Relaxed point defects in Zn2SiO4 (Pbca)

Each is one defect in a periodic cell, named by the atoms that it adds and removes. Nearby atoms may have rearranged, and its site needn't be the most stable one. Unless it was free, the lattice is the bulk crystal's, which may come from another functional.

One O vacancy (O63Si16Zn32, charge +2), loosely relaxed in r2SCAN:
111
Lattice="-6.1082 0 -9.6774 -6.1082 0 9.6774 -6.1082 10.9045 0" pbc="T T T"
Si -11.439 9.519 -8.587
Zn -9.498 7.158 -7.764
O -11.237 8.109 -7.75
O -11.695 10.684 -7.459
O -9.717 5.271 -7.406
O -7.138 2.697 -6.832
Zn -8.846 1.683 -6.603
Si -6.894 4.115 -6.025
Zn -11.505 10.179 -5.586
Zn -9.986 4.794 -5.523
O -9.791 9.453 -5.064
O -5.568 4.046 -5.05
O -8.111 4.484 -5.014
O -13.415 9.716 -4.989
O -12.518 6.93 -4.706
O -8.791 1.465 -4.63
O -9.88 6.593 -4.588
O -5.357 1.072 -4.532
Zn -7.914 6.354 -4.151
Zn -7.244 0.528 -3.978
Si -3.961 1.33 -3.696
Si -11.232 6.818 -3.709
Si -10.066 1.344 -3.618
Zn -5.927 3.249 -3.375
Zn -11.921 3.71 -3.069
Zn -9.495 9.187 -3.1
O -4.147 2.696 -2.773
O -10.242 2.7 -2.684
O -11.514 5.577 -2.669
O -11.12 8.148 -2.742
O -3.641 0.141 -2.627
O -9.771 0.179 -2.512
O -8.306 5.572 -2.364
O -6.735 0.097 -2.177
O -8.077 8.122 -2.245
O -7.202 2.657 -2.122
O -14.182 8.138 -2.01
Zn -8.823 3.78 -1.873
Zn -15.737 9.273 -1.877
Zn -12.487 9.126 -1.787
Zn -6.519 9.213 -1.849
Si -8.221 6.787 -1.282
Si -6.965 1.343 -1.147
Si -14.326 6.766 -1.112
Zn -4.008 0.7 -0.794
Zn -11.203 6.112 -0.83
Zn -10.104 1.04 -0.736
Zn -5.088 6.35 -0.444
O -6.928 6.523 -0.322
O -9.514 6.882 -0.3
O -8.257 1.107 -0.18
O -2.18 1.077 -0.165
O -5.653 1.52 -0.206
O -13.018 6.49 -0.202
O -11.822 1.516 -0.12
O -15.601 6.998 -0.109
O -8.668 3.968 0.124
O -16.253 9.834 0.09
O -2.556 3.956 0.186
O -11.243 4.34 0.156
O -5.122 4.444 0.206
O -12.735 9.407 0.162
O -6.659 9.413 0.15
O -10.113 9.835 0.176
Zn -13.082 4.678 0.715
Zn -7.011 4.691 0.738
Zn -14.353 10.24 0.78
Zn -8.293 10.216 0.854
Si -9.966 4.058 1.123
Si -11.411 9.53 1.107
Si -3.845 4.076 1.176
Zn -9.517 7.112 1.663
Zn -5.758 1.737 1.756
Zn -11.88 1.706 1.854
O -10.174 2.681 2
O -4.064 2.697 2.047
O -11.171 8.148 1.956
O -9.741 5.259 2.212
O -11.717 10.738 2.176
O -12.781 5.285 2.545
O -6.671 5.275 2.561
O -14.782 10.751 2.573
O -8.848 10.619 2.728
O -7.104 2.712 2.772
O -8.24 8.06 2.806
O -14.277 8.198 2.83
Zn -12.586 7.186 2.853
Zn -8.803 1.746 3.013
Zn -6.481 7.158 3.014
Si -6.869 4.08 3.667
Si -8.584 9.356 3.739
Si -14.556 9.581 3.691
Zn -11.487 10.363 4.025
Zn -9.981 4.838 4.103
O -5.554 3.966 4.634
O -8.14 4.376 4.645
O -10.066 9.042 4.596
O -13.3 9.92 4.674
O -12.331 7.253 4.845
O -8.811 1.496 4.971
O -5.274 1.071 5.143
O -9.834 6.525 5.168
Si -10.873 7.712 5.425
Zn -7.17 0.784 5.693
Zn -8.003 6.113 5.702
O -11.089 8.246 6.967
O -6.733 0.179 7.482
O -8.517 5.564 7.505
O -7.188 2.71 7.6
Zn -8.89 3.692 7.896
Si -6.998 1.377 8.562

One O vacancy (O63Si16Zn32), loosely relaxed in r2SCAN:
111
Lattice="-6.1082 0 -9.6774 -6.1082 0 9.6774 -6.1082 10.9045 0" pbc="T T T"
Si -11.424 9.568 -8.473
Zn -9.583 7.19 -7.977
O -11.232 8.199 -7.574
O -9.816 5.299 -7.547
O -11.637 10.791 -7.4
O -7.02 2.729 -6.782
Zn -8.77 1.749 -6.581
Si -6.963 4.173 -6.024
Zn -10.075 4.809 -5.695
Zn -11.345 10.253 -5.556
O -8.251 4.425 -5.083
O -5.62 4.354 -5.021
O -9.691 9.438 -4.995
O -13.18 9.848 -4.976
O -10.103 6.576 -4.665
O -12.703 6.918 -4.666
O -5.237 1.175 -4.606
O -8.73 1.491 -4.625
Zn -8.287 6.23 -4.064
Zn -7.07 0.757 -4.004
Si -3.932 1.416 -3.663
Si -11.397 6.816 -3.701
Si -10.024 1.322 -3.648
Zn -11.812 3.704 -3.073
Zn -9.545 9.198 -3.02
O -11.227 8.158 -2.752
O -10.172 2.685 -2.721
O -4.041 2.753 -2.703
O -9.787 0.103 -2.586
O -3.71 0.174 -2.617
O -5.453 5.521 -2.612
O -11.58 5.585 -2.64
O -6.756 0.137 -2.199
O -8.562 5.64 -2.244
O -14.376 8.166 -2.121
O -8.118 8.231 -2.119
O -7.123 2.695 -1.958
Zn -12.696 9.148 -1.869
Zn -8.786 3.74 -1.836
Zn -5.493 3.743 -1.82
Zn -6.317 9.19 -1.827
Zn -5.189 7.084 -1.347
Si -14.449 6.797 -1.207
Si -8.282 6.877 -1.198
Si -6.983 1.303 -1.086
Zn -10.1 0.653 -0.764
Zn -3.969 0.656 -0.765
Zn -11.225 6.218 -0.832
O -6.91 6.601 -0.355
O -13.113 6.56 -0.297
O -2.139 1.104 -0.183
O -5.64 1.42 -0.162
O -15.766 6.861 -0.246
O -9.562 6.975 -0.189
O -8.271 1.04 -0.136
O -11.737 1.48 -0.139
O -8.594 4.007 0.148
O -2.526 3.96 0.141
O -5.166 4.176 0.106
O -11.229 4.394 0.153
O -12.699 9.41 0.151
O -6.617 9.478 0.232
O -16.209 9.806 0.283
O -10.077 9.823 0.259
Zn -13.092 4.787 0.675
Zn -6.91 4.913 0.675
Zn -14.347 10.149 0.815
Zn -8.244 10.244 0.881
Si -9.914 4.149 1.079
Si -3.855 4.057 1.077
Si -11.412 9.536 1.146
Zn -5.672 1.705 1.803
Zn -11.795 1.767 1.82
Zn -9.509 7.261 1.792
O -3.992 2.716 2.041
O -11.233 8.168 2.049
O -10.126 2.851 2.132
O -9.701 5.371 2.135
O -11.674 10.72 2.248
O -12.877 5.326 2.519
O -6.655 5.289 2.571
O -14.717 10.744 2.631
O -7.058 2.691 2.746
O -8.656 10.74 2.721
O -14.329 8.177 2.765
O -8.175 8.191 2.858
Zn -8.736 1.714 3.034
Zn -12.63 7.217 2.99
Zn -6.484 7.191 3.056
Si -6.845 4.055 3.636
Si -14.499 9.53 3.705
Zn -9.877 4.481 3.828
Si -8.401 9.528 3.813
Zn -11.319 10.177 4.09
O -5.555 3.954 4.622
O -8.136 4.293 4.599
O -13.19 9.795 4.638
O -9.713 9.351 4.779
O -10.065 6.305 4.913
O -8.734 1.509 5.031
O -12.67 6.826 4.973
O -5.229 1.058 5.097
Si -11.484 5.848 5.495
Zn -7.091 0.678 5.647
Zn -8.251 6.123 5.562
Zn -10.011 9.019 6.854
O -8.51 5.577 7.393
O -6.746 0.141 7.483
O -7.062 2.695 7.601
Zn -8.686 3.72 7.839
Si -6.934 1.353 8.56

One O vacancy (O63Si16Zn32, charge +1, atomic moments summing to 0.5 μB), relaxed in r2SCAN:
111
Lattice="-6.1082 0 -9.6774 -6.1082 0 9.6774 -6.1082 10.9045 0" pbc="T T T"
Si -11.406 9.56 -8.467
Zn -9.543 7.189 -7.931
O -11.208 8.186 -7.585
O -9.821 5.303 -7.549
O -11.621 10.782 -7.399
O -7.028 2.738 -6.768
Zn -8.785 1.773 -6.596
Si -6.963 4.18 -6.005
Zn -10.078 4.808 -5.693
Zn -11.329 10.254 -5.55
O -8.256 4.429 -5.072
O -5.621 4.366 -4.996
O -9.676 9.435 -5
O -13.177 9.859 -4.993
O -10.107 6.572 -4.669
O -12.708 6.936 -4.675
O -5.228 1.177 -4.608
O -8.737 1.498 -4.638
Zn -8.289 6.234 -4.063
Zn -7.06 0.786 -4.025
Si -10.038 1.36 -3.67
Si -3.923 1.416 -3.665
Si -11.401 6.822 -3.71
Zn -11.837 3.72 -3.084
Zn -9.532 9.198 -3.036
O -11.204 8.16 -2.763
O -10.195 2.701 -2.729
O -4.043 2.752 -2.701
O -9.804 0.137 -2.597
O -3.703 0.171 -2.62
O -5.473 5.522 -2.589
O -11.614 5.597 -2.647
O -6.786 0.118 -2.216
O -8.578 5.628 -2.245
O -14.302 8.173 -2.108
O -8.118 8.202 -2.111
O -7.148 2.679 -1.983
Zn -8.801 3.734 -1.842
Zn -5.514 3.707 -1.831
Zn -12.589 9.152 -1.816
Zn -6.43 9.19 -1.72
Si -14.442 6.8 -1.202
Si -8.334 6.849 -1.186
Si -7.001 1.291 -1.104
Zn -5.244 6.789 -1.088
Zn -10.116 0.668 -0.755
Zn -3.978 0.667 -0.773
Zn -11.263 6.18 -0.826
O -13.131 6.548 -0.273
O -7 6.57 -0.278
O -2.14 1.099 -0.204
O -5.652 1.44 -0.19
O -15.753 6.92 -0.234
O -9.62 6.973 -0.201
O -8.281 1.028 -0.145
O -11.747 1.488 -0.127
O -8.635 3.974 0.144
O -2.549 3.972 0.129
O -5.181 4.253 0.084
O -11.261 4.376 0.169
O -12.693 9.405 0.163
O -10.08 9.823 0.241
O -6.615 9.45 0.254
O -16.219 9.802 0.25
Zn -13.115 4.769 0.707
Zn -6.976 4.833 0.725
Zn -14.355 10.139 0.805
Zn -8.252 10.254 0.854
Si -9.944 4.135 1.091
Si -3.875 4.07 1.068
Si -11.4 9.535 1.151
Zn -5.7 1.703 1.784
Zn -11.812 1.763 1.839
Zn -9.502 7.249 1.782
O -4.021 2.721 2.015
O -9.703 5.364 2.137
O -11.21 8.179 2.068
O -10.148 2.851 2.157
O -11.659 10.732 2.236
O -12.874 5.332 2.538
O -6.66 5.283 2.582
O -14.706 10.74 2.623
O -7.077 2.697 2.73
O -8.624 10.773 2.682
O -14.297 8.178 2.772
O -8.141 8.212 2.795
Zn -8.749 1.707 3.032
Zn -12.602 7.216 3.009
Zn -6.468 7.181 3.041
Si -6.852 4.045 3.641
Si -14.482 9.533 3.703
Si -8.357 9.549 3.74
Zn -9.888 4.48 3.835
Zn -11.326 10.196 4.074
O -5.557 3.944 4.618
O -8.143 4.284 4.607
O -13.178 9.801 4.645
O -9.683 9.368 4.7
O -10.062 6.322 4.947
O -8.727 1.507 5.03
O -12.666 6.846 5.001
O -5.234 1.066 5.078
Si -11.485 5.86 5.515
Zn -8.234 6.097 5.552
Zn -7.088 0.68 5.654
Zn -9.524 9.193 6.64
O -8.541 5.597 7.396
O -6.705 0.138 7.487
O -7.07 2.693 7.588
Zn -8.689 3.727 7.832
Si -6.929 1.362 8.555

Si in place of one Zn atom (O64Si17Zn31, charge +2), loosely relaxed in r2SCAN:
112
Lattice="-6.1082 0 -9.6774 -6.1082 0 9.6774 -6.1082 10.9045 0" pbc="T T T"
Si -11.365 9.525 -8.533
Zn -9.527 7.2 -7.594
O -11.186 8.157 -7.616
O -9.771 5.322 -7.482
O -11.599 10.735 -7.457
O -7.152 2.755 -6.944
Zn -8.83 1.745 -6.655
Si -6.969 4.096 -6.005
Zn -10.121 4.716 -5.619
Zn -11.27 10.222 -5.611
O -8.281 4.366 -5.081
O -13.126 9.822 -5.058
O -5.678 4.001 -4.999
O -9.618 9.424 -5.004
O -8.687 1.496 -4.68
O -5.19 1.094 -4.621
O -10.085 6.529 -4.635
O -12.662 6.94 -4.642
Zn -7.05 0.677 -4.06
Zn -8.251 6.139 -4.094
Si -9.992 1.382 -3.703
Si -3.871 1.359 -3.703
Si -11.365 6.826 -3.66
Zn -5.793 3.594 -3.114
Zn -11.854 3.75 -3.017
Zn -9.502 9.184 -3.021
O -10.183 2.74 -2.79
O -4.072 2.726 -2.792
O -11.183 8.175 -2.727
O -9.749 0.174 -2.621
O -3.614 0.163 -2.618
O -11.574 5.626 -2.564
O -5.369 5.59 -2.427
O -6.699 0.144 -2.221
O -8.412 5.564 -2.242
O -8.086 8.166 -2.089
O -7.131 2.727 -2.045
O -14.339 8.167 -2.028
Zn -8.832 3.703 -1.815
Zn -12.615 9.152 -1.795
Zn -6.429 9.217 -1.799
Si -14.55 6.765 -1.215
Si -8.226 6.801 -1.209
Si -6.935 1.352 -1.144
Zn -10.081 0.676 -0.773
Zn -3.976 0.68 -0.78
Si -5.245 5.949 -0.816
Zn -11.299 6.228 -0.727
O -6.745 6.501 -0.391
O -8.23 1.077 -0.195
O -2.12 1.09 -0.21
O -11.722 1.488 -0.163
O -5.619 1.524 -0.186
O -13.315 6.543 -0.182
O -9.463 6.863 -0.165
O -2.617 3.997 0.116
O -5.19 4.554 0.116
O -8.736 3.977 0.153
O -11.325 4.451 0.23
O -12.672 9.408 0.17
O -6.568 9.387 0.182
O -16.161 9.777 0.211
O -10.061 9.804 0.207
Zn -13.179 4.771 0.791
Zn -14.317 10.195 0.792
Zn -8.21 10.215 0.782
Zn -7.131 4.551 0.925
Si -3.865 4.119 1.122
Si -11.366 9.518 1.14
Si -10.031 4.112 1.156
Zn -11.875 1.714 1.807
Zn -5.776 1.67 1.795
Zn -9.482 7.193 1.811
O -4.133 2.78 2.011
O -11.18 8.146 2.042
O -10.21 2.76 2.082
O -9.726 5.308 2.232
O -11.612 10.722 2.225
O -12.821 5.323 2.622
O -6.643 5.319 2.601
O -14.642 10.76 2.626
O -8.578 10.765 2.613
O -7.142 2.8 2.658
O -14.195 8.189 2.826
O -8.12 8.196 2.761
Zn -8.817 1.742 3.021
Zn -12.511 7.184 3.098
Zn -6.456 7.216 3.082
Si -6.935 4.097 3.676
Si -14.407 9.568 3.723
Si -8.323 9.552 3.684
Zn -10.109 4.722 4.047
Zn -11.269 10.221 4.069
O -8.248 4.37 4.583
O -5.656 3.953 4.667
O -9.628 9.4 4.656
O -13.108 9.827 4.665
O -5.183 1.1 5.032
O -8.68 1.495 4.994
O -10.075 6.478 5.104
O -12.65 6.856 5.095
Zn -7.027 0.723 5.635
Zn -8.2 6.139 5.571
Si -11.339 6.82 6.039
Zn -9.523 9.208 6.623
O -11.181 8.156 6.952
O -8.533 5.556 7.385
O -6.67 0.167 7.459
O -7.097 2.718 7.605
Zn -8.769 3.68 7.809
Si -6.917 1.37 8.539
O -9.97 6.747 9.239

Si in place of one Zn atom (O64Si17Zn31), loosely relaxed in r2SCAN:
112
Lattice="-6.1082 0 -9.6774 -6.1082 0 9.6774 -6.1082 10.9045 0" pbc="T T T"
Si -11.367 9.472 -8.595
Zn -9.553 7.117 -7.962
O -11.18 8.127 -7.657
O -11.599 10.697 -7.537
O -9.688 5.284 -7.403
O -7.084 2.714 -6.823
Zn -8.794 1.722 -6.637
Si -6.922 4.064 -5.878
Zn -11.21 10.235 -5.683
Zn -10.126 4.727 -5.571
O -13.024 9.842 -5.11
O -8.282 4.356 -5.036
O -9.637 9.333 -5.043
O -5.685 4.024 -4.804
O -5.154 1.067 -4.656
O -8.66 1.488 -4.676
O -10.104 6.507 -4.57
O -12.689 6.944 -4.614
Zn -8.219 6.131 -4.088
Zn -6.996 0.718 -4.045
Si -3.866 1.313 -3.693
Si -9.963 1.399 -3.697
Si -11.395 6.805 -3.625
Zn -9.489 9.103 -3.051
Zn -11.864 3.746 -2.991
O -10.171 2.766 -2.802
O -4.053 2.604 -2.704
Zn -5.596 3.885 -2.661
O -11.201 8.154 -2.697
O -3.634 0.072 -2.644
O -9.657 0.228 -2.596
O -11.626 5.62 -2.522
O -8.487 5.545 -2.264
O -6.702 0.075 -2.209
O -5.456 6.909 -2.242
O -7.124 2.631 -2.077
O -8.082 8.122 -2.058
O -14.403 8.133 -1.994
Zn -6.379 9.169 -1.914
Zn -8.761 3.672 -1.802
Zn -12.629 9.095 -1.75
Si -14.592 6.698 -1.193
Si -8.218 6.733 -1.188
Si -6.942 1.299 -1.137
Si -5.297 5.698 -1.08
Zn -10.088 0.662 -0.761
Zn -3.997 0.657 -0.815
Zn -11.307 6.188 -0.687
O -6.826 6.265 -0.351
O -8.234 1.028 -0.178
O -2.14 1.067 -0.245
O -11.74 1.462 -0.17
O -13.334 6.505 -0.161
O -9.477 6.83 -0.151
O -5.639 1.445 -0.149
O -6.543 9.338 0.083
O -16.159 9.714 0.149
O -8.747 3.94 0.196
O -2.619 3.923 0.197
O -12.66 9.387 0.209
O -10.059 9.785 0.218
O -11.34 4.428 0.281
O -5.214 4.482 0.333
Zn -8.184 10.172 0.686
Zn -14.332 10.149 0.784
Zn -7.117 4.635 0.906
Zn -13.199 4.722 0.857
Si -10.033 4.091 1.198
Si -3.878 4.084 1.209
Si -11.347 9.506 1.176
Zn -11.89 1.692 1.812
Zn -5.75 1.651 1.849
Zn -9.449 7.163 1.827
O -11.17 8.103 2.035
O -10.23 2.733 2.106
O -4.105 2.735 2.115
O -9.747 5.287 2.285
O -11.562 10.687 2.287
O -8.419 10.795 2.515
O -14.779 10.744 2.58
O -7.143 2.752 2.748
O -12.766 5.251 2.685
O -6.708 5.312 2.662
O -14.278 8.181 2.655
O -8.037 8.213 2.678
Zn -8.832 1.729 3.043
Zn -12.608 7.161 2.977
Zn -6.401 7.187 3.097
Si -14.477 9.517 3.625
Si -8.189 9.588 3.589
Si -6.981 4.088 3.721
Zn -10.194 4.795 4.138
Zn -11.244 10.11 4.194
O -13.181 9.851 4.52
O -8.307 4.382 4.616
O -9.457 9.473 4.569
O -5.689 3.971 4.707
O -8.673 1.474 5.01
O -12.722 6.981 4.972
O -5.156 1.069 5.058
O -10.131 6.627 5.107
Zn -7.019 0.663 5.586
Zn -8.268 6.174 5.57
Si -11.404 7.298 5.87
O -11.299 8.911 6.164
Zn -9.391 9.287 6.552
O -6.697 0.176 7.433
O -8.519 5.522 7.368
O -7.107 2.749 7.647
Zn -8.822 3.67 7.882
Si -6.934 1.367 8.518
O -9.939 6.548 9.314

One interstitial O atom (O65Si16Zn32, charge -2), loosely relaxed in r2SCAN:
113
Lattice="-6.1082 0 -9.6774 -6.1082 0 9.6774 -6.1082 10.9045 0" pbc="T T T"
O -8.407 4.059 -9.459
Si -11.404 9.51 -8.525
Zn -9.518 7.024 -7.852
O -11.177 8.166 -7.589
O -9.522 5.145 -7.532
O -11.617 10.745 -7.473
O -7.093 2.73 -6.827
Zn -8.809 1.764 -6.682
Si -6.945 4.079 -5.883
Zn -10.112 4.724 -5.794
Zn -11.267 10.156 -5.651
O -13.127 9.81 -5.087
O -8.302 4.352 -5.023
O -9.624 9.403 -4.978
O -5.712 3.963 -4.842
O -5.177 1.025 -4.703
O -8.689 1.465 -4.686
O -10.116 6.517 -4.673
O -12.709 6.955 -4.634
Zn -7.013 0.704 -4.1
Zn -8.289 6.11 -4.063
Si -3.853 1.393 -3.819
Si -9.986 1.362 -3.708
Si -11.382 6.813 -3.697
O -3.901 2.894 -3.249
Zn -11.866 3.701 -3.083
Zn -9.572 9.32 -2.966
O -10.162 2.714 -2.777
O -11.179 8.169 -2.767
O -9.786 0.125 -2.658
Zn -5.585 3.674 -2.724
O -3.697 0.315 -2.583
O -11.606 5.584 -2.633
O -5.524 5.613 -2.495
O -6.811 0.122 -2.257
O -8.622 5.635 -2.197
O -14.22 8.172 -2.106
O -8.215 8.232 -2.058
O -7.128 2.694 -1.98
Zn -8.802 3.731 -1.771
Zn -6.481 9.136 -1.763
Zn -12.546 9.169 -1.768
Si -7.06 1.285 -1.121
Si -14.4 6.828 -1.149
Si -8.389 6.871 -1.143
Zn -10.201 0.634 -0.836
Zn -11.28 6.112 -0.797
Zn -4.011 1.086 -0.736
O -4.204 3.035 -0.665
Zn -5.183 6.291 -0.694
O -8.41 1.038 -0.248
O -2.079 1.04 -0.194
O -11.747 1.531 -0.184
O -13.077 6.62 -0.227
O -7.09 6.633 -0.212
O -15.685 7.027 -0.176
O -9.677 6.959 -0.146
O -5.882 1.188 -0.04
O -8.702 3.99 0.215
O -12.725 9.368 0.202
O -6.614 9.391 0.205
O -16.246 9.783 0.17
O -10.135 9.88 0.192
O -11.285 4.414 0.288
O -5.232 4.8 0.532
Zn -14.392 10.148 0.734
Zn -8.301 10.194 0.738
Si -3.842 3.924 0.83
Zn -7.092 4.847 0.812
Zn -13.099 4.948 0.961
Si -11.406 9.566 1.15
Si -9.993 4.095 1.212
Zn -11.892 1.744 1.791
Zn -5.753 1.737 1.822
Zn -9.549 7.151 1.841
O -4.061 2.682 1.981
O -10.184 2.712 2.093
O -11.199 8.205 2.097
O -9.749 5.269 2.327
O -11.652 10.738 2.267
O -14.697 10.662 2.579
O -8.576 10.757 2.603
O -6.825 5.357 2.681
O -7.151 2.752 2.752
O -12.686 5.321 2.782
O -14.269 8.107 2.819
O -8.153 8.185 2.753
Zn -8.78 1.66 2.952
Zn -6.462 7.207 3.072
Zn -12.533 7.224 3.157
Si -6.971 4.094 3.694
Si -14.442 9.488 3.698
Si -8.331 9.543 3.667
Zn -11.271 10.185 4.064
Zn -10.139 4.627 4.187
O -5.634 3.97 4.625
O -13.121 9.774 4.615
O -8.245 4.327 4.674
O -9.621 9.399 4.659
O -8.65 1.296 4.891
O -5.187 1.087 5.036
O -10.116 6.488 5.111
O -12.72 6.934 5.12
Zn -7.011 0.658 5.636
Zn -8.241 6.116 5.635
Si -11.404 6.778 6.067
Zn -9.501 9.142 6.63
O -11.193 8.164 6.952
O -6.665 0.117 7.47
O -7.123 2.653 7.516
O -8.529 5.606 7.473
Zn -8.813 3.688 7.911
Si -6.936 1.36 8.518

One interstitial O atom (O65Si16Zn32), relaxed in r2SCAN:
113
Lattice="-6.1082 0 -9.6774 -6.1082 0 9.6774 -6.1082 10.9045 0" pbc="T T T"
Si -11.387 9.57 -8.44
Zn -9.527 7.183 -7.874
O -9.766 5.304 -7.465
O -11.187 8.201 -7.545
O -11.587 10.789 -7.374
O -7.156 2.681 -6.908
Zn -8.862 1.749 -6.603
Si -6.971 4.061 -6.028
Zn -10.138 4.729 -5.656
Zn -11.259 10.194 -5.562
O -8.286 4.334 -5.106
O -5.675 3.948 -5.033
O -9.597 9.399 -5.017
O -13.11 9.825 -5.016
O -10.126 6.524 -4.667
O -12.718 6.934 -4.651
O -5.189 1.086 -4.607
O -8.699 1.495 -4.637
Zn -8.3 6.108 -4.108
Zn -7.042 0.717 -4.048
Si -10.002 1.386 -3.665
Si -3.883 1.367 -3.678
Si -11.401 6.821 -3.696
Zn -9.476 9.178 -3.052
Zn -11.889 3.736 -3.047
Zn -5.774 3.71 -3.046
Zn -15.501 9.245 -2.942
O -4.084 2.728 -2.769
O -10.201 2.756 -2.771
O -11.163 8.177 -2.785
O -5.53 5.629 -2.696
O -9.744 0.202 -2.569
O -3.647 0.154 -2.605
O -11.617 5.612 -2.619
O -6.704 0.154 -2.212
O -8.563 5.631 -2.248
O -7.146 2.718 -2.079
O -14.151 8.168 -2.055
O -8.124 8.21 -2.048
Zn -8.822 3.74 -1.805
Zn -12.491 9.189 -1.772
Zn -6.54 9.278 -1.603
Si -8.301 6.835 -1.163
Si -6.959 1.37 -1.143
Si -14.374 6.813 -1.146
Zn -5.12 6.296 -0.88
Zn -4.006 0.714 -0.778
Zn -11.223 6.15 -0.795
Zn -10.123 0.712 -0.739
O -6.984 6.553 -0.252
O -8.256 1.078 -0.203
O -2.162 1.111 -0.201
O -5.656 1.498 -0.168
O -13.068 6.496 -0.224
O -9.59 6.939 -0.168
O -11.776 1.501 -0.146
O -15.647 6.925 -0.14
O -11.238 4.339 0.15
O -5.152 4.431 0.142
O -8.643 3.964 0.162
O -2.579 3.952 0.158
O -12.672 9.43 0.197
O -10.08 9.846 0.227
O -6.629 9.465 0.337
O -16.214 9.848 0.271
Zn -13.103 4.669 0.685
Zn -6.984 4.783 0.732
Zn -14.339 10.195 0.782
Zn -8.272 10.283 0.862
Si -9.956 4.082 1.12
Si -3.888 4.109 1.118
Si -11.371 9.549 1.174
Zn -11.86 1.741 1.825
Zn -5.757 1.713 1.808
Zn -9.485 7.185 1.811
O -10.168 2.746 2.075
O -4.095 2.756 2.053
O -11.177 8.176 2.065
O -9.747 5.299 2.188
O -11.598 10.744 2.266
O -12.81 5.212 2.519
O -6.7 5.292 2.598
O -14.672 10.755 2.613
O -7.136 2.719 2.747
O -14.241 8.2 2.71
O -8.612 10.753 2.699
Zn -12.609 7.112 2.833
O -8.139 8.184 2.812
Zn -8.808 1.717 3.045
Zn -6.455 7.172 3.056
Si -6.953 4.073 3.664
Si -14.417 9.531 3.667
Si -8.316 9.529 3.748
Zn -10.104 4.631 3.978
Zn -11.246 10.158 4.109
O -8.261 4.34 4.596
O -13.12 9.811 4.6
O -5.665 3.95 4.656
O -12.768 6.731 4.781
O -9.589 9.395 4.761
O -10.105 6.447 4.931
O -8.689 1.476 5.024
O -5.185 1.062 5.075
Zn -7.039 0.66 5.614
Zn -8.269 6.124 5.583
Si -11.478 6.668 5.747
O -11.6 8.229 6.34
O -8.572 5.627 7.437
O -6.717 0.196 7.475
O -7.145 2.765 7.633
O -10.93 8.302 7.696
Zn -8.847 3.75 7.872
Si -6.966 1.409 8.547

One interstitial O atom (O65Si16Zn32, charge +2), loosely relaxed in r2SCAN:
113
Lattice="-6.1082 0 -9.6774 -6.1082 0 9.6774 -6.1082 10.9045 0" pbc="T T T"
Si -11.385 9.551 -8.547
Zn -9.499 7.214 -7.92
O -11.205 8.174 -7.657
O -9.707 5.306 -7.469
O -11.625 10.745 -7.463
O -7.135 2.712 -6.801
Zn -8.844 1.73 -6.552
Si -6.942 4.084 -5.92
Zn -10.06 4.805 -5.597
Zn -11.286 10.17 -5.636
O -5.633 3.98 -4.958
O -8.247 4.379 -4.992
O -9.622 9.419 -5.03
O -13.131 9.811 -5.049
O -12.657 6.992 -4.699
O -5.204 1.028 -4.645
O -8.687 1.443 -4.612
O -10.056 6.575 -4.622
Zn -7.027 0.682 -4.025
Zn -8.221 6.163 -4.007
Si -3.916 1.316 -3.712
Si -11.364 6.878 -3.703
Si -9.992 1.342 -3.648
Zn -11.664 3.825 -3.074
Zn -9.474 9.153 -3.077
Zn -5.754 3.728 -2.988
O -4.079 2.701 -2.84
O -11.188 8.229 -2.783
O -10.141 2.691 -2.71
O -9.794 0.132 -2.566
O -3.646 0.132 -2.608
O -5.504 5.615 -2.595
O -11.612 5.681 -2.617
O -6.676 0.164 -2.178
O -8.582 5.609 -2.182
O -14.235 8.124 -2.108
O -7.116 2.729 -2.032
O -8.137 8.176 -2.044
Zn -8.783 3.725 -1.755
Zn -12.577 9.168 -1.798
Zn -6.47 9.2 -1.813
Si -14.422 6.757 -1.191
Si -6.96 1.378 -1.109
Si -8.319 6.823 -1.119
Zn -4.177 0.549 -0.827
Zn -5.178 6.147 -0.768
Zn -11.232 6.167 -0.785
Zn -10.11 0.72 -0.739
O -2.274 1.425 -0.48
O -8.267 1.085 -0.188
O -11.811 1.508 -0.2
O -13.125 6.48 -0.244
O -7.014 6.542 -0.179
O -15.704 6.847 -0.19
O -5.673 1.488 -0.104
O -9.608 6.96 -0.124
O -8.689 3.956 0.213
O -11.282 4.385 0.224
O -12.679 9.395 0.18
O -6.592 9.476 0.153
O -16.194 9.816 0.19
O -2.538 3.705 0.347
O -5.193 4.362 0.255
O -10.079 9.818 0.261
O -2.084 2.319 0.665
Zn -13.082 4.843 0.834
Zn -7.067 4.773 0.822
Zn -14.337 10.193 0.773
Zn -8.284 9.742 0.947
Si -9.997 4.059 1.176
Si -11.406 9.511 1.19
Si -4.006 4.048 1.283
Zn -11.909 1.717 1.842
Zn -5.841 1.693 1.877
Zn -9.55 7.11 1.863
O -10.222 2.693 2.06
O -11.198 8.156 2.099
O -4.182 2.742 2.225
O -9.747 5.245 2.284
O -11.642 10.722 2.258
O -14.671 10.747 2.603
O -8.573 10.777 2.606
O -12.819 5.293 2.67
O -6.786 5.315 2.667
O -14.244 8.184 2.74
O -8.141 8.261 2.67
O -7.181 2.742 2.845
Zn -8.859 1.707 3.03
Zn -6.45 7.204 3.011
Zn -12.582 7.186 3.092
Si -14.431 9.532 3.671
Si -8.327 9.578 3.699
Si -6.958 4.098 3.751
Zn -10.105 4.772 4.117
Zn -11.267 10.179 4.089
O -13.13 9.805 4.617
O -5.609 4.005 4.652
O -9.613 9.395 4.677
O -8.232 4.373 4.783
O -8.708 1.485 5.012
O -12.693 6.953 5.047
O -5.181 1.072 5.079
O -10.093 6.568 5.057
Zn -7.043 0.69 5.539
Zn -8.244 6.431 5.612
Si -11.394 6.835 6.017
Zn -9.517 9.181 6.671
Zn -8.591 3.764 6.806
O -11.197 8.19 6.936
O -6.833 0.182 7.433
O -7.004 2.822 7.445
O -8.547 5.589 7.378
Si -6.857 1.493 8.36
